Relaxed structures from a DFT study of an adlayer of NH3 on Si-terminated C54-TiSi2(111)

They can include metastable forms and reference structures, such as a clean host or a free molecule. Learned potentials proposed many of the starting structures, and made any amorphous part.

A slab (H18N6Si48Ti24), relaxed in rev-vdW-DF2 with the first 30 atoms held:
96
Lattice="11.8869 0 0 -3.2621 11.4608 0 0 0 22.5" pbc="T T F"
Si 0.07 2.651 6
Si 6.014 2.651 6
Si 2.945 6.471 6
Si 8.889 6.471 6
Si -0.123 10.292 6
Si 5.82 10.292 6
Si 3.042 1.896 6.934
Si 8.986 1.896 6.934
Si -0.026 5.716 6.934
Si 5.917 5.716 6.934
Si 2.849 9.536 6.934
Si 8.792 9.536 6.934
Ti 5.072 0.384 7.256
Ti 11.016 0.384 7.256
Ti 2.004 4.204 7.256
Ti 7.947 4.204 7.256
Ti -1.065 8.024 7.256
Ti 4.879 8.024 7.256
Ti -0.968 3.448 8.19
Ti 4.975 3.448 8.19
Ti 1.907 7.269 8.19
Ti 7.85 7.269 8.19
Ti -1.162 11.089 8.19
Ti 4.782 11.089 8.19
Si 1.062 1.936 8.512
Si 7.005 1.936 8.512
Si 3.937 5.757 8.512
Si 9.88 5.757 8.512
Si 0.868 9.577 8.512
Si 6.812 9.577 8.512
Si 3.975 1.234 9.435
Si 0.895 5.063 9.449
Si 6.844 5.063 9.446
Si -2.176 8.882 9.439
Si 9.904 1.231 9.462
Si 3.78 8.868 9.466
Si 2.884 3.482 9.717
Si -0.174 7.318 9.746
Si 5.764 7.311 9.715
Si 2.723 11.102 9.713
Si 8.637 11.125 9.731
Si 8.83 3.495 9.751
Si -0.034 2.71 10.499
Si 2.843 6.541 10.512
Si 8.823 6.561 10.499
Si -0.233 10.338 10.539
Si 5.683 10.297 10.464
Si 5.935 2.726 10.553
Ti 1.977 1.187 11.11
Ti 4.846 5.003 11.12
Ti 7.737 8.822 11.141
Ti 7.906 1.129 11.17
Ti -1.086 4.995 11.163
Ti 1.797 8.834 11.158
Ti 4.915 0.447 11.816
Ti 10.945 0.445 12.023
Ti 1.923 4.263 12.02
Ti -1.157 8.105 12.04
Ti 4.777 8.107 11.994
Si 3.856 2.72 12.077
Si 9.739 2.698 12.115
Ti 7.774 4.196 12.064
Si 0.749 6.536 12.143
Si 6.691 6.519 12.06
Si -2.271 10.376 12.124
Si 3.463 10.336 12.538
Si 5.816 10.404 12.749
Si 0.103 2.739 12.822
Si 3.008 6.54 12.846
Si 8.929 6.485 12.819
Si 6.112 2.442 12.913
Si 0.018 10.377 12.894
N 11.271 0.231 14.395
N 2.312 4.017 14.392
N 8.192 4.046 14.426
N 5.33 7.811 14.377
N -0.869 7.887 14.422
H 6.274 8.178 14.549
H 5.336 6.806 14.586
N 3.061 10.41 14.623
H 0.313 0.574 14.665
H 2.305 3.03 14.672
H 8.154 3.072 14.749
H 3.22 4.42 14.651
H 9.108 4.441 14.673
H -0.935 6.908 14.723
H 0.041 8.261 14.716
H 7.922 10.713 14.693
H 2.305 11.101 14.739
H 10.568 0.783 14.898
H 1.582 4.505 14.92
H 7.472 4.571 14.932
H -1.601 8.418 14.905
H 2.709 9.498 14.945
H 4.688 8.254 15.042
H 3.875 10.696 15.184

A slab (H18N6Si48Ti24), relaxed in rev-vdW-DF2 with the first 30 atoms held:
96
Lattice="11.8869 0 0 -3.2621 11.4608 0 0 0 22.5" pbc="T T F"
Si 0.07 2.651 6
Si 6.014 2.651 6
Si 2.945 6.471 6
Si 8.889 6.471 6
Si -0.123 10.292 6
Si 5.82 10.292 6
Si 3.042 1.896 6.934
Si 8.986 1.896 6.934
Si -0.026 5.716 6.934
Si 5.917 5.716 6.934
Si 2.849 9.536 6.934
Si 8.792 9.536 6.934
Ti 5.072 0.384 7.256
Ti 11.016 0.384 7.256
Ti 2.004 4.204 7.256
Ti 7.947 4.204 7.256
Ti -1.065 8.024 7.256
Ti 4.879 8.024 7.256
Ti -0.968 3.448 8.19
Ti 4.975 3.448 8.19
Ti 1.907 7.269 8.19
Ti 7.85 7.269 8.19
Ti -1.162 11.089 8.19
Ti 4.782 11.089 8.19
Si 1.062 1.936 8.512
Si 7.005 1.936 8.512
Si 3.937 5.757 8.512
Si 9.88 5.757 8.512
Si 0.868 9.577 8.512
Si 6.812 9.577 8.512
Si 3.985 1.213 9.446
Si 6.86 5.034 9.446
Si -2.152 8.854 9.446
Si 9.931 1.22 9.46
Si 0.918 5.039 9.46
Si 3.793 8.86 9.46
Si 2.909 3.473 9.728
Si 8.856 3.459 9.746
Si -0.156 7.279 9.748
Si 5.784 7.293 9.728
Si 2.719 11.099 9.747
Si 8.659 11.113 9.728
Si -0.05 2.687 10.484
Si 2.824 6.505 10.482
Si 5.7 10.327 10.483
Si 5.902 2.728 10.561
Si 8.778 6.549 10.561
Si -0.235 10.368 10.561
Ti 1.989 1.21 11.114
Ti 7.929 1.158 11.124
Ti -1.083 4.978 11.122
Ti 4.863 5.029 11.113
Ti 1.792 8.798 11.123
Ti 7.738 8.85 11.113
Ti 4.89 0.405 11.904
Ti 7.765 4.224 11.903
Ti -1.247 8.045 11.906
Ti 10.963 0.442 12.015
Ti 1.952 4.262 12.014
Ti 4.827 8.082 12.015
Si 3.954 2.732 12.16
Si 6.829 6.551 12.159
Si -2.184 10.372 12.159
Si 9.66 2.716 12.335
Si 0.644 6.534 12.344
Si 3.52 10.355 12.341
Si 0.081 2.77 12.796
Si 2.953 6.593 12.791
Si 5.829 10.412 12.793
Si 6.266 2.449 13.006
Si 9.142 6.265 13.005
Si 0.13 10.088 13.006
N 11.331 0.241 14.383
N 2.323 4.065 14.383
N 5.197 7.88 14.383
H 0.367 0.611 14.634
H 7.341 0.668 14.613
H 3.249 4.43 14.63
H 10.318 4.545 14.602
H 6.122 8.248 14.632
H 1.086 8.254 14.632
H 2.266 3.086 14.686
H 5.145 6.899 14.681
H 8.017 10.722 14.683
H 10.621 0.776 14.896
N 6.884 1.541 14.923
H 1.618 4.606 14.896
N 9.775 5.365 14.914
H 4.489 8.415 14.897
N 0.794 9.204 14.914
H 1.6 9.716 15.288
H 7.551 2.116 15.448
H 6.083 1.297 15.514
H 8.978 5.033 15.465
H -1.519 5.981 15.481
H 0.059 9.131 15.625

A slab (H21N7Si48Ti24), relaxed in rev-vdW-DF2 with the first 30 atoms held:
100
Lattice="11.8869 0 0 -3.2621 11.4608 0 0 0 22.5" pbc="T T F"
Si 0.07 2.651 6
Si 6.014 2.651 6
Si 2.945 6.471 6
Si 8.889 6.471 6
Si -0.123 10.292 6
Si 5.82 10.292 6
Si 3.042 1.896 6.934
Si 8.986 1.896 6.934
Si -0.026 5.716 6.934
Si 5.917 5.716 6.934
Si 2.849 9.536 6.934
Si 8.792 9.536 6.934
Ti 5.072 0.384 7.256
Ti 11.016 0.384 7.256
Ti 2.004 4.204 7.256
Ti 7.947 4.204 7.256
Ti -1.065 8.024 7.256
Ti 4.879 8.024 7.256
Ti -0.968 3.448 8.19
Ti 4.975 3.448 8.19
Ti 1.907 7.269 8.19
Ti 7.85 7.269 8.19
Ti -1.162 11.089 8.19
Ti 4.782 11.089 8.19
Si 1.062 1.936 8.512
Si 7.005 1.936 8.512
Si 3.937 5.757 8.512
Si 9.88 5.757 8.512
Si 0.868 9.577 8.512
Si 6.812 9.577 8.512
Si 3.955 1.236 9.438
Si 9.915 1.237 9.44
Si -2.174 8.884 9.425
Si 6.84 5.047 9.457
Si 0.913 5.06 9.453
Si 3.775 8.863 9.461
Si 8.828 3.488 9.713
Si -0.184 7.302 9.71
Si 5.758 7.296 9.722
Si 2.688 11.121 9.698
Si 8.638 11.139 9.716
Si 2.913 3.496 9.766
Si -0.015 2.74 10.495
Si 5.866 2.663 10.467
Si 8.824 6.561 10.522
Si 5.733 10.341 10.491
Si -0.281 10.351 10.479
Si 2.97 6.506 10.819
Ti 1.728 8.858 11.045
Ti 1.965 1.17 11.13
Ti 7.917 1.161 11.128
Ti -1.093 5.002 11.11
Ti 7.742 8.822 11.108
Ti 4.954 4.923 11.307
Ti 4.947 0.412 11.971
Ti 10.907 0.413 12.007
Ti 7.903 4.226 12.021
Ti 1.879 4.269 12.033
Si 0.795 6.549 12.028
Si 6.803 6.548 12.045
Ti -1.204 8.074 11.977
Ti 4.829 8.068 12.035
Si 9.818 2.693 12.06
Si -2.328 10.341 12.124
Si 3.562 10.299 12.067
Si 3.772 2.666 12.193
Si 6.147 2.577 12.743
Si 0.212 2.575 12.809
Si -0.069 10.307 12.792
Si 5.754 10.451 12.816
Si 9.034 6.42 12.862
Si 2.579 7.554 13.15
N 4.782 5.107 13.769
H 4.102 5.865 13.941
H 5.697 5.367 14.149
H 4.474 4.234 14.209
N -0.686 7.849 14.329
N 5.341 0.17 14.358
N 11.265 0.177 14.409
N 8.307 3.909 14.415
N 1.875 4.531 14.396
N 5.4 8.004 14.474
H 0.3 8.085 14.529
H 6.262 0.537 14.626
H 8.225 2.911 14.645
H 9.263 4.214 14.632
H 0.873 4.592 14.6
H 6.423 8.037 14.557
H 0.308 0.519 14.68
H 2.305 5.404 14.736
H -0.866 6.899 14.677
H 2.025 10.646 14.651
H 7.924 10.654 14.693
H -1.292 8.492 14.849
H 4.624 0.694 14.871
H 10.562 0.714 14.927
H 2.242 3.728 14.918
H 5.025 8.876 14.864
H 7.669 4.425 15.032
H 5.051 7.24 15.064

A slab (H21N7Si48Ti24), relaxed in rev-vdW-DF2 with the first 30 atoms held:
100
Lattice="11.8869 0 0 -3.2621 11.4608 0 0 0 22.5" pbc="T T F"
Si 0.07 2.651 6
Si 6.014 2.651 6
Si 2.945 6.471 6
Si 8.889 6.471 6
Si -0.123 10.292 6
Si 5.82 10.292 6
Si 3.042 1.896 6.934
Si 8.986 1.896 6.934
Si -0.026 5.716 6.934
Si 5.917 5.716 6.934
Si 2.849 9.536 6.934
Si 8.792 9.536 6.934
Ti 5.072 0.384 7.256
Ti 11.016 0.384 7.256
Ti 2.004 4.204 7.256
Ti 7.947 4.204 7.256
Ti -1.065 8.024 7.256
Ti 4.879 8.024 7.256
Ti -0.968 3.448 8.19
Ti 4.975 3.448 8.19
Ti 1.907 7.269 8.19
Ti 7.85 7.269 8.19
Ti -1.162 11.089 8.19
Ti 4.782 11.089 8.19
Si 1.062 1.936 8.512
Si 7.005 1.936 8.512
Si 3.937 5.757 8.512
Si 9.88 5.757 8.512
Si 0.868 9.577 8.512
Si 6.812 9.577 8.512
Si 3.974 1.229 9.433
Si -2.177 8.89 9.417
Si 9.908 1.224 9.451
Si 0.909 5.062 9.455
Si 6.844 5.052 9.459
Si 3.779 8.844 9.479
Si 8.826 3.493 9.725
Si -0.174 7.317 9.723
Si 5.76 7.302 9.705
Si 2.729 11.083 9.695
Si 8.635 11.133 9.716
Si 2.914 3.487 9.757
Si -0.019 2.737 10.488
Si 5.901 2.682 10.516
Si 8.87 6.599 10.518
Si -0.278 10.338 10.52
Si 5.677 10.285 10.451
Si 2.964 6.508 10.81
Ti 7.899 1.121 11.142
Ti 1.958 1.177 11.103
Ti -1.092 4.992 11.128
Ti 7.747 8.831 11.105
Ti 1.746 8.868 11.069
Ti 4.949 4.924 11.301
Ti 4.907 0.419 11.777
Ti 10.934 0.403 12.016
Si 9.801 2.672 12.048
Ti 1.883 4.263 12.028
Si 0.794 6.543 12.034
Si 6.804 6.531 11.982
Ti -1.183 8.095 12.004
Ti 4.832 8.081 12.015
Ti 7.843 4.154 12.055
Si -2.273 10.359 12.128
Si 3.784 2.655 12.16
Si 3.381 10.267 12.585
Si 5.723 10.461 12.723
Si 6.143 2.4 12.833
Si 0.196 2.59 12.803
Si 9.014 6.398 12.856
Si 0.018 10.353 12.87
Si 2.615 7.485 13.144
N 4.838 5.081 13.773
H 4.168 5.839 13.979
H 5.758 5.329 14.148
H 4.538 4.201 14.203
N -0.7 7.83 14.339
N 11.25 0.148 14.395
N 8.308 3.886 14.422
N 1.912 4.486 14.389
H 6.538 7.655 14.483
H 0.296 8.02 14.536
N 5.552 7.951 14.452
H 9.264 4.212 14.614
H 0.916 4.564 14.618
N 3.013 10.457 14.634
H 0.287 0.486 14.688
H 8.25 2.889 14.66
H 2.365 5.343 14.738
H -0.921 6.886 14.68
H 7.905 10.621 14.66
H 2.037 10.797 14.686
H 5.527 8.917 14.801
H 10.537 0.677 14.909
H 2.275 3.666 14.885
H -1.273 8.496 14.867
H 3.635 11.167 15.041
H 7.677 4.393 15.053
H 5.01 7.367 15.101
H 3.084 9.571 15.156

A slab (H21N7Si48Ti24), relaxed in rev-vdW-DF2 with the first 30 atoms held:
100
Lattice="11.8869 0 0 -3.2621 11.4608 0 0 0 22.5" pbc="T T F"
Si 0.07 2.651 6
Si 6.014 2.651 6
Si 2.945 6.471 6
Si 8.889 6.471 6
Si -0.123 10.292 6
Si 5.82 10.292 6
Si 3.042 1.896 6.934
Si 8.986 1.896 6.934
Si -0.026 5.716 6.934
Si 5.917 5.716 6.934
Si 2.849 9.536 6.934
Si 8.792 9.536 6.934
Ti 5.072 0.384 7.256
Ti 11.016 0.384 7.256
Ti 2.004 4.204 7.256
Ti 7.947 4.204 7.256
Ti -1.065 8.024 7.256
Ti 4.879 8.024 7.256
Ti -0.968 3.448 8.19
Ti 4.975 3.448 8.19
Ti 1.907 7.269 8.19
Ti 7.85 7.269 8.19
Ti -1.162 11.089 8.19
Ti 4.782 11.089 8.19
Si 1.062 1.936 8.512
Si 7.005 1.936 8.512
Si 3.937 5.757 8.512
Si 9.88 5.757 8.512
Si 0.868 9.577 8.512
Si 6.812 9.577 8.512
Si 3.984 1.228 9.432
Si 9.906 1.231 9.437
Si 3.777 8.869 9.427
Si 0.895 5.05 9.46
Si 6.858 5.059 9.452
Si -2.178 8.858 9.455
Si 2.884 3.481 9.706
Si -0.182 7.307 9.733
Si 5.769 7.301 9.718
Si 2.717 11.112 9.69
Si 8.632 11.114 9.696
Si 8.853 3.493 9.772
Si -0.075 2.668 10.464
Si 5.942 2.742 10.545
Si 2.877 6.569 10.512
Si -0.215 10.332 10.525
Si 5.637 10.312 10.468
Si 8.916 6.502 10.83
Ti 1.981 1.174 11.106
Ti 7.92 1.15 11.102
Ti 4.847 5.008 11.095
Ti 1.808 8.832 11.121
Ti 7.685 8.863 11.065
Ti -0.992 4.916 11.322
Ti 4.93 0.418 11.836
Ti 10.92 0.402 11.984
Si 3.914 2.701 12.043
Ti 1.975 4.221 12.024
Si 6.724 6.538 12.05
Ti 4.734 8.101 11.985
Ti 7.762 4.199 12.06
Si 0.856 6.543 12.054
Ti -1.102 8.091 12.057
Si -2.305 10.33 12.055
Si 9.721 2.654 12.181
Si 3.556 10.384 12.245
Si 0.212 2.576 12.738
Si 3.095 6.426 12.846
Si 5.834 10.37 12.769
Si 6.191 2.355 12.892
Si -0.084 10.48 12.881
Si 8.531 7.504 13.147
N -1.168 5.084 13.783
H 10.03 5.835 13.957
H 10.417 4.208 14.221
H -0.258 5.354 14.167
N 5.191 7.921 14.323
N 11.329 0.127 14.352
N 2.391 3.88 14.405
N 7.774 4.492 14.396
N -0.552 8.005 14.483
H 6.15 8.226 14.544
H 0.371 0.475 14.618
H 2.408 2.873 14.608
H 3.312 4.265 14.643
H 6.772 4.556 14.598
H 0.47 8.025 14.582
H 8.002 10.599 14.623
H 8.203 5.37 14.724
H 5.098 6.954 14.653
H 10.625 0.65 14.883
H 8.137 3.695 14.928
H 4.519 8.501 14.863
H -0.922 8.874 14.881
H 2.54 10.003 14.874
H 1.703 4.312 15.031
H -0.917 7.236 15.056
N 3.112 9.797 15.705
H 3.574 10.682 15.932
H 2.465 9.601 16.473

A slab (H24N8Si48Ti24), relaxed in rev-vdW-DF2 with the first 30 atoms held:
104
Lattice="11.8869 0 0 -3.2621 11.4608 0 0 0 22.5" pbc="T T F"
Si 0.07 2.651 6
Si 6.014 2.651 6
Si 2.945 6.471 6
Si 8.889 6.471 6
Si -0.123 10.292 6
Si 5.82 10.292 6
Si 3.042 1.896 6.934
Si 8.986 1.896 6.934
Si -0.026 5.716 6.934
Si 5.917 5.716 6.934
Si 2.849 9.536 6.934
Si 8.792 9.536 6.934
Ti 5.072 0.384 7.256
Ti 11.016 0.384 7.256
Ti 2.004 4.204 7.256
Ti 7.947 4.204 7.256
Ti -1.065 8.024 7.256
Ti 4.879 8.024 7.256
Ti -0.968 3.448 8.19
Ti 4.975 3.448 8.19
Ti 1.907 7.269 8.19
Ti 7.85 7.269 8.19
Ti -1.162 11.089 8.19
Ti 4.782 11.089 8.19
Si 1.062 1.936 8.512
Si 7.005 1.936 8.512
Si 3.937 5.757 8.512
Si 9.88 5.757 8.512
Si 0.868 9.577 8.512
Si 6.812 9.577 8.512
Si 3.962 1.236 9.428
Si 9.906 1.236 9.428
Si -2.168 8.864 9.44
Si 3.776 8.865 9.441
Si 0.906 5.043 9.459
Si 6.85 5.044 9.459
Si 2.909 3.492 9.742
Si 8.852 3.492 9.741
Si -0.186 7.296 9.717
Si 5.758 7.296 9.717
Si 2.687 11.126 9.681
Si 8.63 11.126 9.681
Si -0.061 2.681 10.472
Si 5.881 2.68 10.472
Si -0.249 10.354 10.475
Si 5.695 10.353 10.477
Si 3 6.509 10.813
Si 8.942 6.508 10.813
Ti 1.747 8.854 11.022
Ti 7.692 8.853 11.021
Ti 1.962 1.16 11.111
Ti 7.905 1.16 11.111
Ti -0.993 4.923 11.279
Ti 4.951 4.923 11.28
Ti 4.949 0.392 11.959
Ti 10.893 0.391 11.96
Ti 1.927 4.234 12.013
Ti 7.871 4.234 12.012
Si 0.866 6.543 11.965
Si 6.81 6.543 11.966
Ti -1.155 8.074 12.023
Ti 4.791 8.075 12.023
Si 3.816 2.649 12.139
Si 9.76 2.648 12.137
Si -2.375 10.301 12.054
Si 3.566 10.301 12.053
Si 0.249 2.513 12.75
Si 6.191 2.514 12.749
Si -0.184 10.431 12.799
Si 5.754 10.437 12.801
Si 2.552 7.57 13.177
Si 8.495 7.57 13.179
N -1.137 5.136 13.695
N 4.806 5.136 13.695
H 4.032 5.794 13.88
H 9.974 5.791 13.882
H 5.674 5.549 14.047
H -0.27 5.551 14.045
H 4.65 4.231 14.152
H 10.598 4.23 14.15
N 5.355 0.108 14.342
N 11.3 0.105 14.342
N 2.038 4.38 14.417
N 7.982 4.378 14.416
N -0.623 8 14.428
N 5.32 8.002 14.429
H 0.345 0.447 14.61
H 6.285 0.453 14.61
H 0.405 7.956 14.552
H 6.349 7.957 14.552
H 2.029 10.576 14.606
H 7.972 10.574 14.605
H 2.692 3.694 14.806
H 8.639 3.694 14.805
H 1.117 4.129 14.787
H 7.061 4.122 14.785
H 2.279 5.323 14.762
H 8.218 5.321 14.762
H -0.944 8.904 14.791
H 5 8.906 14.791
H 4.651 0.626 14.878
H 10.599 0.625 14.88
H -1.056 7.28 15.018
H 4.886 7.283 15.018

A slab (H24N8Si48Ti24), relaxed in rev-vdW-DF2 with the first 30 atoms held:
104
Lattice="11.8869 0 0 -3.2621 11.4608 0 0 0 22.5" pbc="T T F"
Si 0.07 2.651 6
Si 6.014 2.651 6
Si 2.945 6.471 6
Si 8.889 6.471 6
Si -0.123 10.292 6
Si 5.82 10.292 6
Si 3.042 1.896 6.934
Si 8.986 1.896 6.934
Si -0.026 5.716 6.934
Si 5.917 5.716 6.934
Si 2.849 9.536 6.934
Si 8.792 9.536 6.934
Ti 5.072 0.384 7.256
Ti 11.016 0.384 7.256
Ti 2.004 4.204 7.256
Ti 7.947 4.204 7.256
Ti -1.065 8.024 7.256
Ti 4.879 8.024 7.256
Ti -0.968 3.448 8.19
Ti 4.975 3.448 8.19
Ti 1.907 7.269 8.19
Ti 7.85 7.269 8.19
Ti -1.162 11.089 8.19
Ti 4.782 11.089 8.19
Si 1.062 1.936 8.512
Si 7.005 1.936 8.512
Si 3.937 5.757 8.512
Si 9.88 5.757 8.512
Si 0.868 9.577 8.512
Si 6.812 9.577 8.512
Si 3.98 1.229 9.419
Si 9.903 1.218 9.44
Si -2.173 8.865 9.426
Si 0.901 5.049 9.463
Si 6.85 5.046 9.459
Si 3.779 8.842 9.467
Si 2.91 3.486 9.734
Si 8.848 3.489 9.745
Si -0.176 7.315 9.724
Si 5.768 7.301 9.71
Si 2.736 11.085 9.68
Si 8.63 11.119 9.685
Si -0.053 2.692 10.468
Si 5.903 2.689 10.523
Si -0.258 10.343 10.502
Si 5.65 10.285 10.454
Si 2.991 6.519 10.813
Si 8.96 6.509 10.797
Ti 7.721 8.847 11.028
Ti 7.89 1.127 11.111
Ti 1.961 1.169 11.086
Ti 1.757 8.875 11.056
Ti -0.994 4.913 11.304
Ti 4.944 4.931 11.274
Ti 4.911 0.413 11.751
Si 6.799 6.537 11.942
Ti 10.913 0.36 11.986
Ti 1.924 4.228 12.006
Ti 7.804 4.156 12.034
Si 0.863 6.544 11.968
Ti -1.14 8.105 12.037
Ti 4.79 8.104 12.008
Si 3.821 2.643 12.118
Si 9.76 2.628 12.111
Si -2.291 10.339 12.056
Si 3.333 10.26 12.624
Si 0.252 2.494 12.744
Si 5.657 10.503 12.725
Si 6.179 2.341 12.842
Si -0.043 10.437 12.855
Si 8.534 7.453 13.147
Si 2.582 7.516 13.178
N -1.118 5.092 13.724
N 4.842 5.114 13.706
H 9.988 5.734 13.931
H 4.07 5.767 13.916
H 4.694 4.198 14.142
H -0.25 5.516 14.064
H 5.71 5.518 14.065
H 10.64 4.18 14.175
N 11.28 0.042 14.339
N 2.055 4.344 14.406
N 7.975 4.319 14.413
N -0.621 7.981 14.431
N 5.418 7.985 14.408
H 6.41 7.692 14.494
H 0.317 0.382 14.633
H 0.404 7.888 14.557
H 7.955 10.502 14.565
N 2.94 10.489 14.668
H 1.932 10.731 14.694
H 2.709 3.642 14.765
H 8.644 3.63 14.773
H 1.14 4.1 14.797
H 7.067 4.062 14.811
H 2.316 5.277 14.762
H 8.227 5.26 14.755
H -0.899 8.897 14.798
H 5.374 8.95 14.755
H 10.564 0.539 14.879
H -1.091 7.277 15.011
H 4.836 7.406 15.025
H 3.473 11.291 15.029
H 3.098 9.656 15.254

A slab (H27N9Si48Ti24), relaxed in rev-vdW-DF2 with the first 30 atoms held:
108
Lattice="11.8869 0 0 -3.2621 11.4608 0 0 0 22.5" pbc="T T F"
Si 0.07 2.651 6
Si 6.014 2.651 6
Si 2.945 6.471 6
Si 8.889 6.471 6
Si -0.123 10.292 6
Si 5.82 10.292 6
Si 3.042 1.896 6.934
Si 8.986 1.896 6.934
Si -0.026 5.716 6.934
Si 5.917 5.716 6.934
Si 2.849 9.536 6.934
Si 8.792 9.536 6.934
Ti 5.072 0.384 7.256
Ti 11.016 0.384 7.256
Ti 2.004 4.204 7.256
Ti 7.947 4.204 7.256
Ti -1.065 8.024 7.256
Ti 4.879 8.024 7.256
Ti -0.968 3.448 8.19
Ti 4.975 3.448 8.19
Ti 1.907 7.269 8.19
Ti 7.85 7.269 8.19
Ti -1.162 11.089 8.19
Ti 4.782 11.089 8.19
Si 1.062 1.936 8.512
Si 7.005 1.936 8.512
Si 3.937 5.757 8.512
Si 9.88 5.757 8.512
Si 0.868 9.577 8.512
Si 6.812 9.577 8.512
Si 9.929 1.225 9.448
Si 0.89 5.061 9.438
Si 6.856 5.052 9.45
Si 3.787 8.861 9.443
Si 3.97 1.23 9.454
Si -2.156 8.858 9.452
Si 8.84 3.484 9.716
Si -0.169 7.303 9.735
Si 5.786 7.285 9.718
Si 2.706 11.113 9.749
Si 8.653 11.097 9.742
Si 2.89 3.499 9.763
Si 0 2.742 10.535
Si 5.903 2.732 10.476
Si 2.846 6.541 10.525
Si 8.772 6.503 10.499
Si -0.271 10.305 10.461
Si 5.69 10.367 10.572
Ti 1.984 1.148 11.144
Ti 7.902 1.206 11.085
Ti -1.08 5.009 11.15
Ti 4.86 5.002 11.143
Ti 1.8 8.842 11.135
Ti 7.729 8.801 11.091
Ti 10.798 0.381 11.907
Ti 4.756 8.101 11.867
Ti 7.861 4.286 12.014
Ti -1.148 8.101 12.011
Ti 5.025 0.425 12.067
Si 3.823 2.699 12.13
Si 9.772 2.706 12.084
Ti 1.869 4.222 12.118
Si 0.799 6.549 12.133
Si 3.775 10.389 12.204
Si 6.618 6.561 12.284
Si -2.437 10.359 12.331
Si -0.122 10.399 12.743
Si 6.104 2.692 12.782
Si 8.912 6.586 12.818
Si 0.142 2.448 12.871
Si 3.096 6.519 12.861
Si 6.135 10.022 13.02
N 5.154 0.343 14.447
N 8.229 4.098 14.375
N -0.736 7.951 14.4
N 2.16 4.04 14.457
H 7.495 8.4 14.531
H 8.631 0.672 14.585
H 9.154 4.487 14.591
H 1.656 0.549 14.743
H -0.774 6.973 14.707
H 0.17 8.35 14.68
H 2.901 8.639 14.686
H 6.009 0.801 14.784
H 4.355 0.871 14.82
H 2.196 3.065 14.79
H 8.188 3.142 14.775
H 1.856 10.85 14.837
H 5.282 4.298 14.878
H 1.328 4.47 14.872
H 2.99 4.515 14.852
H 7.535 4.681 14.855
H -1.472 8.466 14.896
N 6.897 9.175 14.867
H 5.136 5.925 14.984
H 7.469 9.848 15.389
N 8.641 1.227 15.457
N 4.907 5.051 15.472
H 6.17 8.779 15.471
N 2.001 0.946 15.63
H 9.635 1.418 15.629
N 2.478 8.879 15.598
H 2.308 7.982 16.064
H 3.211 9.343 16.143
H 2.418 0.17 16.154
H 8.319 0.62 16.216
H 1.172 1.238 16.155
H 5.406 5.03 16.364

A slab (H27N9Si48Ti24), relaxed in rev-vdW-DF2 with the first 30 atoms held:
108
Lattice="11.8869 0 0 -3.2621 11.4608 0 0 0 22.5" pbc="T T F"
Si 0.07 2.651 6
Si 6.014 2.651 6
Si 2.945 6.471 6
Si 8.889 6.471 6
Si -0.123 10.292 6
Si 5.82 10.292 6
Si 3.042 1.896 6.934
Si 8.986 1.896 6.934
Si -0.026 5.716 6.934
Si 5.917 5.716 6.934
Si 2.849 9.536 6.934
Si 8.792 9.536 6.934
Ti 5.072 0.384 7.256
Ti 11.016 0.384 7.256
Ti 2.004 4.204 7.256
Ti 7.947 4.204 7.256
Ti -1.065 8.024 7.256
Ti 4.879 8.024 7.256
Ti -0.968 3.448 8.19
Ti 4.975 3.448 8.19
Ti 1.907 7.269 8.19
Ti 7.85 7.269 8.19
Ti -1.162 11.089 8.19
Ti 4.782 11.089 8.19
Si 1.062 1.936 8.512
Si 7.005 1.936 8.512
Si 3.937 5.757 8.512
Si 9.88 5.757 8.512
Si 0.868 9.577 8.512
Si 6.812 9.577 8.512
Si 9.922 1.223 9.448
Si 0.91 5.043 9.448
Si 3.785 8.864 9.449
Si 3.978 1.218 9.456
Si 6.852 5.038 9.456
Si -2.159 8.858 9.456
Si 2.907 3.462 9.742
Si 8.844 3.473 9.743
Si -0.168 7.294 9.744
Si 5.782 7.283 9.742
Si 2.707 11.114 9.744
Si 8.657 11.103 9.742
Si 5.872 2.679 10.465
Si 8.747 6.5 10.464
Si -0.265 10.32 10.465
Si -0.04 2.711 10.553
Si 2.834 6.531 10.553
Si 5.71 10.351 10.553
Ti 1.984 1.158 11.125
Ti 7.925 1.2 11.127
Ti -1.087 5.021 11.127
Ti 4.858 4.978 11.125
Ti 1.788 8.841 11.127
Ti 7.734 8.799 11.125
Ti 10.845 0.445 11.896
Ti 1.833 4.265 11.896
Ti 4.708 8.086 11.896
Ti 4.99 0.469 12.056
Ti 7.865 4.288 12.056
Ti -1.147 8.109 12.057
Si 9.811 2.741 12.161
Si 0.799 6.562 12.162
Si 3.674 10.382 12.161
Si 3.709 2.745 12.307
Si 6.584 6.566 12.307
Si -2.427 10.386 12.306
Si 6.007 2.776 12.758
Si 8.882 6.596 12.757
Si -0.128 10.415 12.759
Si 0.256 2.548 12.908
Si 3.131 6.369 12.908
Si 6.007 10.188 12.908
N 5.222 0.334 14.415
N 8.094 4.152 14.415
N -0.923 7.972 14.415
H 8.595 0.816 14.704
H -0.423 4.641 14.699
H 2.446 8.45 14.711
H 6.129 0.664 14.8
H 4.484 0.92 14.818
H 7.934 3.199 14.763
H 9.001 4.481 14.8
H 7.357 4.741 14.816
H -1.088 7.02 14.762
H -0.014 8.295 14.803
H -1.658 8.563 14.815
H 1.802 10.841 14.762
H 11.143 1.1 15.344
H 2.132 4.917 15.336
H 5.008 8.773 15.326
N 8.045 0.859 15.574
N -0.971 4.676 15.569
N 1.889 8.478 15.577
H -0.933 3.718 15.95
H 1.934 7.52 15.957
H 4.811 11.362 15.957
H 8.576 1.447 16.224
H -0.445 5.267 16.22
H 2.402 9.075 16.233
H 0.513 1.526 16.29
N 11.376 1.485 16.269
N 2.356 5.29 16.268
H 3.379 5.319 16.306
N 5.199 9.122 16.274
H 6.22 9.138 16.354
H 2.062 4.578 16.942
H 4.87 8.398 16.919
H 11.101 0.776 16.954
